Relaxed structures from a DFT study of Ni(iPr-dad)2 adsorbed on Ni/Si-terminated NiSi(111) precovered with 13.0 Si per nm²

They can include metastable forms and reference structures, such as a clean host or a free molecule. Learned potentials proposed many of the starting structures, and made any amorphous part.

A slab (C16H32N4Ni57Si84), relaxed in rev-vdW-DF2 with the first 68 atoms held:
193
Lattice="12.7812 0 0 -2.3901 12.0786 0 0 0 32.5" pbc="T T F"
Si 12.391 1.375 6
Si 5.402 4.395 6
Si 11.195 7.415 6
Si 4.207 10.434 6
Ni 7.761 0.351 6.214
Ni 0.773 3.371 6.214
Ni 6.566 6.391 6.214
Ni -0.422 9.41 6.214
Si 2.795 2.331 6.349
Si 8.588 5.351 6.349
Si 1.6 8.37 6.349
Si 7.393 11.39 6.349
Si 8.068 2.721 6.425
Si 1.08 5.741 6.425
Si 6.873 8.76 6.425
Si -0.115 11.78 6.425
Ni 10.09 1.681 6.56
Ni 3.102 4.701 6.56
Ni 8.895 7.721 6.56
Ni 1.907 10.74 6.56
Si 5.46 0.657 6.774
Si 11.253 3.677 6.774
Si 4.265 6.697 6.774
Si 10.058 9.716 6.774
Ni 4.741 2.824 7.511
Ni 10.534 5.844 7.511
Ni 3.546 8.863 7.511
Ni 9.339 11.883 7.511
Ni 1.213 1.257 7.78
Ni 7.007 4.277 7.78
Ni 0.018 7.296 7.78
Ni 5.811 10.316 7.78
Si 7.483 0.404 8.517
Si 0.494 3.424 8.517
Si 6.288 6.443 8.517
Si -0.701 9.463 8.517
Ni 8.646 2.4 8.731
Ni 1.658 5.42 8.731
Ni 7.451 8.439 8.731
Ni 0.463 11.459 8.731
Si 10.668 1.36 8.866
Si 3.16 1.75 8.942
Si 3.68 4.379 8.866
Si 8.953 4.77 8.942
Si 9.473 7.399 8.866
Si 1.965 7.789 8.942
Si 2.485 10.419 8.866
Si 7.758 10.809 8.942
Ni 5.182 0.71 9.077
Ni 10.975 3.73 9.077
Ni 3.987 6.749 9.077
Ni 9.78 9.769 9.077
Si 6.345 2.706 9.291
Si -0.643 5.725 9.291
Si 5.15 8.745 9.291
Si -1.838 11.765 9.291
Ni -0.167 1.853 10.028
Ni 5.627 4.873 10.028
Ni -1.362 7.892 10.028
Ni 4.432 10.912 10.028
Ni 9.087 0.286 10.296
Ni 2.099 3.305 10.296
Ni 7.892 6.325 10.296
Ni 0.903 9.345 10.296
Si 8.368 2.453 11.033
Si 1.38 5.472 11.033
Si 7.173 8.492 11.033
Si 0.185 11.512 11.033
Ni 3.724 1.47 11.292
Ni 9.523 4.468 11.254
Ni 2.508 7.507 11.279
Ni 8.328 10.51 11.251
Si 5.752 0.407 11.357
Si 11.538 3.4 11.358
Si 4.509 6.42 11.357
Si 10.326 9.426 11.376
Si 11.043 0.77 11.482
Si 4.046 3.798 11.497
Si 9.856 6.794 11.483
Si 2.851 9.844 11.467
Ni -0.939 5.748 11.622
Ni 4.855 8.786 11.634
Ni -2.122 11.805 11.624
Ni 6.057 2.751 11.656
Si 1.447 1.737 11.797
Si 7.248 4.727 11.751
Si 0.228 7.766 11.826
Si 6.04 10.774 11.756
Ni 7.719 0.862 12.542
Ni 6.461 6.887 12.485
Ni -0.526 9.919 12.513
Ni 0.682 3.935 12.56
Ni 8.741 8.325 12.712
Ni 9.962 2.311 12.787
Ni 2.943 5.348 12.797
Ni 1.776 11.411 12.759
Si 9.173 4.344 13.631
Si 7.971 10.428 13.577
Si 3.372 1.299 13.718
Si 2.18 7.384 13.66
Ni 11.543 0.432 13.921
Si 11.864 2.834 13.88
Si 4.871 5.773 13.881
Ni 3.383 9.435 13.871
Si -1.477 11.441 13.945
Si 3.698 11.82 13.861
Ni 1.087 1.716 14.049
Si 6.749 2.286 14.043
Ni 4.526 3.382 13.966
Ni 6.841 4.61 13.985
Ni 10.252 6.469 14.005
Si 5.583 8.396 13.987
Ni 5.699 10.703 14.017
Si -0.303 5.444 14.101
Ni -0.147 7.824 14.121
Si 10.543 8.864 14.074
Si 7.925 6.764 14.217
Si 1.063 9.893 14.274
Si 9.215 0.792 14.359
Si 2.163 3.858 14.357
Si 9.446 10.714 15.542
Si 7.892 3.891 15.924
Si 3.173 8.272 15.867
Si 6.922 10.106 15.932
Si 12.369 1.377 15.996
Si 4.245 2.219 15.965
Si 9.932 5.146 15.957
Si 1.059 7.153 16.016
Si 4.366 10.444 16.026
Si -0.247 10.829 16.018
Si 6.11 0.727 16.068
Si 2.076 1.147 16.079
Si 11.879 3.823 16.067
Si 5.48 4.403 16.06
Si 5.03 6.799 16.068
Si 9.734 7.499 16.304
Si 7.245 7.776 16.27
Si 8.305 1.601 16.445
Si 1.229 4.811 16.373
Si -0.842 8.528 16.384
H 9.005 11.658 18.308
H 2.761 9.688 18.351
H 3.134 3.924 18.525
H 11.649 2.023 18.834
H 1.059 9.362 18.771
H 1.581 11.8 18.872
H 0.992 3.478 19.076
H 10.531 9.866 19.083
C 2.022 9.719 19.164
C -0.208 1.647 19.282
H 8.811 9.422 19.272
C 0.95 2.443 19.421
C 9.195 11.546 19.396
H 3.97 11.705 19.42
C 3.364 3.906 19.601
C 9.604 10.097 19.631
N 12.7 0.389 19.695
H 4.025 1.873 19.676
H 4.391 4.278 19.729
C 1.895 11.145 19.704
H 7.082 11.254 19.767
H 9.981 0.87 19.901
N 1.983 1.817 19.969
H 2.354 9.027 19.954
H 2.685 4.607 20.112
C 7.892 11.913 20.116
C 3.269 2.499 20.187
C 3.24 11.649 20.244
Ni 1.571 0.067 20.558
H 5.539 0.569 20.693
H 9.783 9.89 20.697
N 0.803 11.198 20.691
H 3.648 10.966 21.005
H 7.986 11.798 21.206
C 3.585 2.504 21.686
C 0.943 10.533 21.835
H 4.593 2.909 21.863
H 3.53 1.49 22.104
H 1.846 9.971 22.085
H 2.858 3.138 22.218
N -1.173 11.342 22.228
H -0.053 1.589 22.36
H 9.552 11.313 22.391
C -0.171 10.597 22.69
C 10.404 11.597 23.031
C -0.092 1.024 23.301
H -0.204 10.087 23.653
H 11.745 1.257 23.815
H 0.745 1.353 23.938
H 10.366 9.709 24.138
C 10.303 10.791 24.323
H 9.333 10.996 24.797
H -1.692 11.071 25.041

A slab (C16H32N4Ni57Si84), relaxed in rev-vdW-DF2 with the first 68 atoms held:
193
Lattice="12.7812 0 0 -2.3901 12.0786 0 0 0 32.5" pbc="T T F"
Si 12.391 1.375 6
Si 5.402 4.395 6
Si 11.195 7.415 6
Si 4.207 10.434 6
Ni 7.761 0.351 6.214
Ni 0.773 3.371 6.214
Ni 6.566 6.391 6.214
Ni -0.422 9.41 6.214
Si 2.795 2.331 6.349
Si 8.588 5.351 6.349
Si 1.6 8.37 6.349
Si 7.393 11.39 6.349
Si 8.068 2.721 6.425
Si 1.08 5.741 6.425
Si 6.873 8.76 6.425
Si -0.115 11.78 6.425
Ni 10.09 1.681 6.56
Ni 3.102 4.701 6.56
Ni 8.895 7.721 6.56
Ni 1.907 10.74 6.56
Si 5.46 0.657 6.774
Si 11.253 3.677 6.774
Si 4.265 6.697 6.774
Si 10.058 9.716 6.774
Ni 4.741 2.824 7.511
Ni 10.534 5.844 7.511
Ni 3.546 8.863 7.511
Ni 9.339 11.883 7.511
Ni 1.213 1.257 7.78
Ni 7.007 4.277 7.78
Ni 0.018 7.296 7.78
Ni 5.811 10.316 7.78
Si 7.483 0.404 8.517
Si 0.494 3.424 8.517
Si 6.288 6.443 8.517
Si -0.701 9.463 8.517
Ni 8.646 2.4 8.731
Ni 1.658 5.42 8.731
Ni 7.451 8.439 8.731
Ni 0.463 11.459 8.731
Si 10.668 1.36 8.866
Si 3.16 1.75 8.942
Si 3.68 4.379 8.866
Si 8.953 4.77 8.942
Si 9.473 7.399 8.866
Si 1.965 7.789 8.942
Si 2.485 10.419 8.866
Si 7.758 10.809 8.942
Ni 5.182 0.71 9.077
Ni 10.975 3.73 9.077
Ni 3.987 6.749 9.077
Ni 9.78 9.769 9.077
Si 6.345 2.706 9.291
Si -0.643 5.725 9.291
Si 5.15 8.745 9.291
Si -1.838 11.765 9.291
Ni -0.167 1.853 10.028
Ni 5.627 4.873 10.028
Ni -1.362 7.892 10.028
Ni 4.432 10.912 10.028
Ni 9.087 0.286 10.296
Ni 2.099 3.305 10.296
Ni 7.892 6.325 10.296
Ni 0.903 9.345 10.296
Si 8.368 2.453 11.033
Si 1.38 5.472 11.033
Si 7.173 8.492 11.033
Si 0.185 11.512 11.033
Ni 9.524 4.467 11.244
Ni 8.33 10.508 11.248
Ni 3.718 1.475 11.303
Ni 2.5 7.512 11.287
Si 5.75 0.413 11.352
Si 11.532 3.391 11.358
Si 4.503 6.423 11.354
Si 10.33 9.424 11.375
Si 11.044 0.77 11.477
Si 4.047 3.801 11.499
Si 9.858 6.793 11.478
Si 2.851 9.845 11.467
Ni -0.933 5.747 11.624
Ni 4.853 8.786 11.637
Ni -2.124 11.801 11.621
Ni 6.061 2.756 11.665
Si 7.249 4.729 11.739
Si 1.44 1.736 11.811
Si 6.042 10.772 11.757
Si 0.226 7.774 11.856
Ni 7.716 0.858 12.526
Ni 6.46 6.888 12.48
Ni -0.53 9.928 12.516
Ni 0.662 3.917 12.557
Ni 8.749 8.325 12.713
Ni 9.964 2.315 12.777
Ni 2.932 5.36 12.795
Ni 1.78 11.418 12.752
Si 9.166 4.352 13.61
Si 7.981 10.421 13.574
Si 3.369 1.294 13.727
Si 2.18 7.399 13.691
Ni 11.542 0.433 13.914
Si 11.841 2.843 13.943
Si 4.863 5.78 13.871
Ni 3.39 9.443 13.884
Si -1.477 11.455 13.931
Si 3.701 11.829 13.861
Ni 4.54 3.374 13.973
Ni 6.83 4.62 13.963
Si -0.358 5.51 14.011
Ni 10.253 6.474 13.992
Si 5.573 8.391 13.98
Ni 5.704 10.702 14.025
Ni 1.081 1.719 14.08
Si 6.796 2.287 14.063
Si 10.522 8.875 14.099
Si 7.919 6.768 14.215
Ni -0.14 7.891 14.17
Si 9.221 0.78 14.321
Si 2.208 3.809 14.316
Si 1.079 9.923 14.277
Si 9.425 10.75 15.571
Si 7.891 3.959 15.902
Si 9.962 5.151 15.929
Si 3.218 8.323 15.913
Si 6.945 10.076 15.918
Si 12.356 1.269 16.017
Si 4.247 2.232 15.985
Si 0.973 4.95 15.995
Si -0.247 10.868 15.988
Si 6.093 0.716 16.073
Si 2.076 1.178 16.144
Si 5.478 4.412 16.051
Si 5.044 6.812 16.053
Si 1.079 7.296 16.115
Si 4.405 10.466 16.061
Si 11.789 3.679 16.197
Si 8.26 1.659 16.326
Si 9.755 7.504 16.304
Si 7.272 7.756 16.289
Si -0.854 8.59 16.438
H 2.716 4.763 18.052
H 0.998 2.936 18.34
H 1.511 10.87 18.266
H 1.115 0.405 18.864
H 6.314 2.298 18.855
C 1.812 2.493 18.922
H 8.413 3.588 18.929
H 4.943 4.828 19.127
H 8.402 1.022 19.194
C 1.884 1.106 19.199
C 2.781 4.67 19.162
H -0.823 10.378 19.212
H 4.094 6.382 19.346
C 1.89 10.901 19.302
H 2.767 11.563 19.323
H 1.556 6.441 19.422
N 2.782 3.228 19.463
H 0.622 4.928 19.451
H 7.091 4.562 19.625
C 4.085 5.313 19.612
H 2.204 9.883 19.581
C 6.841 2.397 19.821
C 7.705 3.661 19.769
C 1.57 5.393 19.761
N 2.923 0.751 19.947
C 7.702 1.147 20.034
H 7.077 0.244 20.101
C -0.426 10.506 20.232
C 0.803 11.416 20.254
Ni 3.926 2.222 20.613
H -0.147 9.507 20.597
H 8.293 3.786 20.69
H 4.208 5.217 20.702
N 5.784 2.475 20.847
H 1.621 5.383 20.859
H -1.232 10.893 20.873
H 8.287 1.229 20.963
H 1.222 11.413 21.275
H 1.331 3.159 21.936
C 6.154 2.67 22.113
H 1.766 0.678 22.367
H 7.193 2.823 22.412
N 3.899 2.415 22.49
C 5.092 2.639 23.031
C 1.68 3.366 22.958
H 2.098 4.382 22.982
C 2.149 0.924 23.367
C 2.73 2.338 23.372
H 2.912 0.181 23.643
H 0.817 3.326 23.639
H 1.318 0.853 24.085
H 5.217 2.782 24.109
H 3.07 2.573 24.4

A slab (C16H32N4Ni57Si84), relaxed in rev-vdW-DF2 with the first 68 atoms held:
193
Lattice="12.7812 0 0 -2.3901 12.0786 0 0 0 32.5" pbc="T T F"
Si 12.391 1.375 6
Si 5.402 4.395 6
Si 11.195 7.415 6
Si 4.207 10.434 6
Ni 7.761 0.351 6.214
Ni 0.773 3.371 6.214
Ni 6.566 6.391 6.214
Ni -0.422 9.41 6.214
Si 2.795 2.331 6.349
Si 8.588 5.351 6.349
Si 1.6 8.37 6.349
Si 7.393 11.39 6.349
Si 8.068 2.721 6.425
Si 1.08 5.741 6.425
Si 6.873 8.76 6.425
Si -0.115 11.78 6.425
Ni 10.09 1.681 6.56
Ni 3.102 4.701 6.56
Ni 8.895 7.721 6.56
Ni 1.907 10.74 6.56
Si 5.46 0.657 6.774
Si 11.253 3.677 6.774
Si 4.265 6.697 6.774
Si 10.058 9.716 6.774
Ni 4.741 2.824 7.511
Ni 10.534 5.844 7.511
Ni 3.546 8.863 7.511
Ni 9.339 11.883 7.511
Ni 1.213 1.257 7.78
Ni 7.007 4.277 7.78
Ni 0.018 7.296 7.78
Ni 5.811 10.316 7.78
Si 7.483 0.404 8.517
Si 0.494 3.424 8.517
Si 6.288 6.443 8.517
Si -0.701 9.463 8.517
Ni 8.646 2.4 8.731
Ni 1.658 5.42 8.731
Ni 7.451 8.439 8.731
Ni 0.463 11.459 8.731
Si 10.668 1.36 8.866
Si 3.16 1.75 8.942
Si 3.68 4.379 8.866
Si 8.953 4.77 8.942
Si 9.473 7.399 8.866
Si 1.965 7.789 8.942
Si 2.485 10.419 8.866
Si 7.758 10.809 8.942
Ni 5.182 0.71 9.077
Ni 10.975 3.73 9.077
Ni 3.987 6.749 9.077
Ni 9.78 9.769 9.077
Si 6.345 2.706 9.291
Si -0.643 5.725 9.291
Si 5.15 8.745 9.291
Si -1.838 11.765 9.291
Ni -0.167 1.853 10.028
Ni 5.627 4.873 10.028
Ni -1.362 7.892 10.028
Ni 4.432 10.912 10.028
Ni 9.087 0.286 10.296
Ni 2.099 3.305 10.296
Ni 7.892 6.325 10.296
Ni 0.903 9.345 10.296
Si 8.368 2.453 11.033
Si 1.38 5.472 11.033
Si 7.173 8.492 11.033
Si 0.185 11.512 11.033
Ni 8.329 10.51 11.247
Ni 3.726 1.469 11.288
Ni 9.523 4.465 11.25
Ni 2.502 7.505 11.284
Si 5.753 0.409 11.355
Si 11.544 3.398 11.364
Si 4.505 6.419 11.355
Si 10.328 9.428 11.379
Si 11.043 0.772 11.49
Si 4.046 3.796 11.502
Si 9.851 6.799 11.473
Si 2.85 9.843 11.468
Ni -0.95 5.745 11.611
Ni 4.853 8.785 11.638
Ni -2.121 11.807 11.626
Ni 6.062 2.754 11.663
Si 7.251 4.728 11.745
Si 1.447 1.741 11.802
Si 0.225 7.766 11.839
Si 6.038 10.775 11.751
Ni 7.722 0.862 12.537
Ni 6.459 6.888 12.485
Ni -0.528 9.918 12.523
Ni 0.694 3.938 12.566
Ni 8.738 8.326 12.706
Ni 9.97 2.32 12.797
Ni 2.939 5.346 12.803
Ni 1.772 11.408 12.756
Si 9.181 4.355 13.633
Si 7.984 10.448 13.56
Si 3.374 1.308 13.702
Si 2.18 7.381 13.678
Si 11.877 2.834 13.886
Si 4.868 5.772 13.871
Ni 3.378 9.434 13.878
Si -1.477 11.452 13.949
Si 3.692 11.826 13.856
Ni 11.547 0.439 13.954
Ni 4.533 3.382 13.957
Ni 6.847 4.616 13.973
Si -0.358 5.48 14
Ni 10.237 6.488 13.974
Si 5.55 8.386 13.98
Ni 5.693 10.709 14.005
Ni 1.096 1.721 14.057
Si 6.783 2.285 14.067
Si 10.538 8.866 14.083
Si 7.915 6.775 14.221
Ni -0.142 7.819 14.152
Si 1.067 9.897 14.284
Si 9.216 0.793 14.36
Si 2.157 3.896 14.404
Si 9.45 10.694 15.546
Si 6.929 10.005 15.832
Si 7.896 3.944 15.922
Si 9.97 5.168 15.949
Si 3.154 8.308 15.911
Si 12.37 1.46 16.013
Si 4.242 2.232 15.956
Si 11.993 3.948 16.026
Si 5.466 4.419 16.029
Si 5.017 6.823 16.045
Si 1.089 7.076 16.031
Si 4.383 10.452 16.041
Si -0.257 10.828 16.012
Si 6.095 0.723 16.063
Si 2.078 1.156 16.081
Si 9.79 7.53 16.282
Si 7.279 7.715 16.32
Si 8.258 1.644 16.409
Si -0.767 8.514 16.434
Si 1.404 4.746 16.583
H 10.583 0.086 18.014
H 2.096 10.709 18.498
H 4.555 0.409 18.622
H 6.871 9.898 18.646
H 6.248 5.191 18.701
H 6.336 2.713 18.759
C 10.546 0.094 19.125
H 4.355 9.58 19.13
C 6.262 10.679 19.11
H 11.918 1.761 19.203
H 10.196 2.235 19.193
H 7.874 4.633 19.178
H 8.937 10.121 19.245
C 1.964 11.562 19.184
H 4.181 3.773 19.332
H 10.171 11.394 19.27
C 4.887 10.503 19.378
C 6.818 4.676 19.489
H 0.911 11.579 19.508
N 6.757 11.858 19.473
C 10.918 1.5 19.581
C 9.162 11.129 19.623
C 6.258 3.267 19.71
N 4.309 11.532 19.989
C 4.785 3.305 20.126
H 4.394 2.292 20.298
Ni 7.905 0.838 20.437
H 6.75 5.284 20.403
C 2.895 11.442 20.394
H 2.666 9.271 20.578
H 10.926 1.579 20.679
N 7.096 2.522 20.67
H 9.179 11.089 20.724
H 4.648 3.889 21.05
H 5.118 0.232 21.051
C 2.603 10.174 21.203
H 1.584 10.222 21.613
C 7.289 3.039 21.882
H 3.311 10.071 22.037
N 8.617 1.181 22.147
H 10.323 0.027 22.195
H 6.838 3.981 22.203
H 5.97 10.608 22.155
C 8.151 2.292 22.707
C 9.484 0.247 22.877
C 6.337 11.013 23.108
H 6.994 10.268 23.58
H 8.42 2.608 23.716
H 5.473 11.187 23.768
H 10.6 1.742 24.019
C 10.068 0.793 24.178
H 10.787 0.066 24.582
H 9.291 0.949 24.942

A slab (C16H32N4Ni57Si84), relaxed in rev-vdW-DF2 with the first 68 atoms held:
193
Lattice="12.7812 0 0 -2.3901 12.0786 0 0 0 32.5" pbc="T T F"
Si 12.391 1.375 6
Si 5.402 4.395 6
Si 11.195 7.415 6
Si 4.207 10.434 6
Ni 7.761 0.351 6.214
Ni 0.773 3.371 6.214
Ni 6.566 6.391 6.214
Ni -0.422 9.41 6.214
Si 2.795 2.331 6.349
Si 8.588 5.351 6.349
Si 1.6 8.37 6.349
Si 7.393 11.39 6.349
Si 8.068 2.721 6.425
Si 1.08 5.741 6.425
Si 6.873 8.76 6.425
Si -0.115 11.78 6.425
Ni 10.09 1.681 6.56
Ni 3.102 4.701 6.56
Ni 8.895 7.721 6.56
Ni 1.907 10.74 6.56
Si 5.46 0.657 6.774
Si 11.253 3.677 6.774
Si 4.265 6.697 6.774
Si 10.058 9.716 6.774
Ni 4.741 2.824 7.511
Ni 10.534 5.844 7.511
Ni 3.546 8.863 7.511
Ni 9.339 11.883 7.511
Ni 1.213 1.257 7.78
Ni 7.007 4.277 7.78
Ni 0.018 7.296 7.78
Ni 5.811 10.316 7.78
Si 7.483 0.404 8.517
Si 0.494 3.424 8.517
Si 6.288 6.443 8.517
Si -0.701 9.463 8.517
Ni 8.646 2.4 8.731
Ni 1.658 5.42 8.731
Ni 7.451 8.439 8.731
Ni 0.463 11.459 8.731
Si 10.668 1.36 8.866
Si 3.16 1.75 8.942
Si 3.68 4.379 8.866
Si 8.953 4.77 8.942
Si 9.473 7.399 8.866
Si 1.965 7.789 8.942
Si 2.485 10.419 8.866
Si 7.758 10.809 8.942
Ni 5.182 0.71 9.077
Ni 10.975 3.73 9.077
Ni 3.987 6.749 9.077
Ni 9.78 9.769 9.077
Si 6.345 2.706 9.291
Si -0.643 5.725 9.291
Si 5.15 8.745 9.291
Si -1.838 11.765 9.291
Ni -0.167 1.853 10.028
Ni 5.627 4.873 10.028
Ni -1.362 7.892 10.028
Ni 4.432 10.912 10.028
Ni 9.087 0.286 10.296
Ni 2.099 3.305 10.296
Ni 7.892 6.325 10.296
Ni 0.903 9.345 10.296
Si 8.368 2.453 11.033
Si 1.38 5.472 11.033
Si 7.173 8.492 11.033
Si 0.185 11.512 11.033
Ni 3.725 1.47 11.287
Ni 9.523 4.468 11.254
Ni 2.502 7.506 11.286
Ni 8.329 10.508 11.252
Si 5.752 0.409 11.354
Si 11.542 3.399 11.363
Si 4.502 6.418 11.356
Si 10.328 9.43 11.38
Si 11.044 0.768 11.49
Si 4.046 3.795 11.502
Si 9.85 6.803 11.468
Si 2.851 9.843 11.466
Ni -0.949 5.747 11.615
Ni 4.853 8.786 11.635
Ni -2.119 11.809 11.632
Ni 6.062 2.753 11.664
Si 7.25 4.727 11.748
Si 1.448 1.74 11.8
Si 0.223 7.767 11.832
Si 6.036 10.775 11.751
Ni 7.717 0.861 12.539
Ni 6.456 6.884 12.476
Ni -0.525 9.918 12.516
Ni 0.691 3.935 12.563
Ni 8.74 8.327 12.718
Ni 1.774 11.409 12.75
Ni 9.967 2.316 12.793
Ni 2.942 5.342 12.802
Si 9.177 4.347 13.634
Si 7.959 10.437 13.567
Si 3.374 1.308 13.703
Si 2.177 7.375 13.67
Ni 11.542 0.437 13.949
Si 11.873 2.828 13.887
Si 4.871 5.771 13.876
Ni 10.241 6.479 13.95
Ni 3.386 9.429 13.876
Si 3.689 11.824 13.857
Ni 4.534 3.379 13.964
Ni 6.844 4.607 13.98
Si -0.361 5.473 14.002
Si 5.588 8.39 13.989
Ni 5.689 10.705 14.01
Si -1.481 11.431 13.965
Ni 1.09 1.715 14.05
Si 6.774 2.276 14.077
Ni -0.146 7.813 14.138
Si 10.549 8.858 14.09
Si 7.924 6.751 14.2
Si 1.076 9.886 14.263
Si 9.214 0.785 14.354
Si 2.158 3.884 14.395
Si 9.423 10.674 15.514
Si 7.905 3.952 15.936
Si 9.967 5.207 15.94
Si 3.142 8.283 15.889
Si 6.893 10.078 15.916
Si 12.365 1.448 16.016
Si 4.234 2.236 15.968
Si 11.973 3.944 16.022
Si 1.068 7.067 16.016
Si 4.352 10.437 16.03
Si -0.21 10.811 16.009
Si 6.078 0.716 16.071
Si 2.079 1.139 16.061
Si 5.475 4.41 16.059
Si 5.004 6.802 16.058
Si 7.225 7.747 16.23
Si 8.252 1.64 16.388
Si 9.754 7.549 16.435
Si -0.796 8.507 16.419
Si 1.39 4.737 16.558
H 10.336 11.319 18.095
H 8.548 9.496 18.402
H -0.939 5.454 18.611
H 0.989 9.23 18.708
H 3.192 8.023 18.773
H 3.002 10.577 18.756
H 9.311 4.869 19.017
H 8.611 6.987 19.007
C 9.365 9.055 18.984
C 10.341 11.23 19.202
C 9.42 7.668 19.28
H -0.285 11.429 19.285
H 8.163 11.48 19.336
H 11.485 0.91 19.387
H 1.865 7.04 19.44
H 1.215 0.884 19.461
N 10.342 9.786 19.508
C 2.465 7.947 19.597
C 1.584 9.201 19.636
C -0.827 5.403 19.705
C 2.441 10.471 19.697
C -1.176 11.894 19.725
C 9.085 11.939 19.721
H 1.821 11.369 19.83
H -0.607 4.36 19.984
H 0.025 6.034 19.991
N 10.464 7.304 20.021
C 9.5 4.964 20.099
C 10.677 5.894 20.39
H 9.73 3.959 20.48
H 3.027 7.838 20.538
H 3.175 10.433 20.516
H 8.572 5.305 20.584
Ni -1.255 8.759 20.611
N 0.602 9.112 20.735
H -1.107 11.798 20.821
H 9.055 11.922 20.821
H 10.862 5.891 21.477
C 1.04 9.275 21.982
H 9.09 9.916 22.105
H 2.085 9.481 22.223
H 9.295 7.397 22.414
N -1.177 8.917 22.491
C 0.039 9.173 22.962
C 9.522 10.057 23.106
H 10.051 11.021 23.121
C 9.742 7.567 23.404
C 10.477 8.906 23.428
H 10.425 6.736 23.632
H 8.705 10.092 23.842
H 0.221 9.312 24.033
H 8.936 7.568 24.152
H 10.887 9.063 24.445
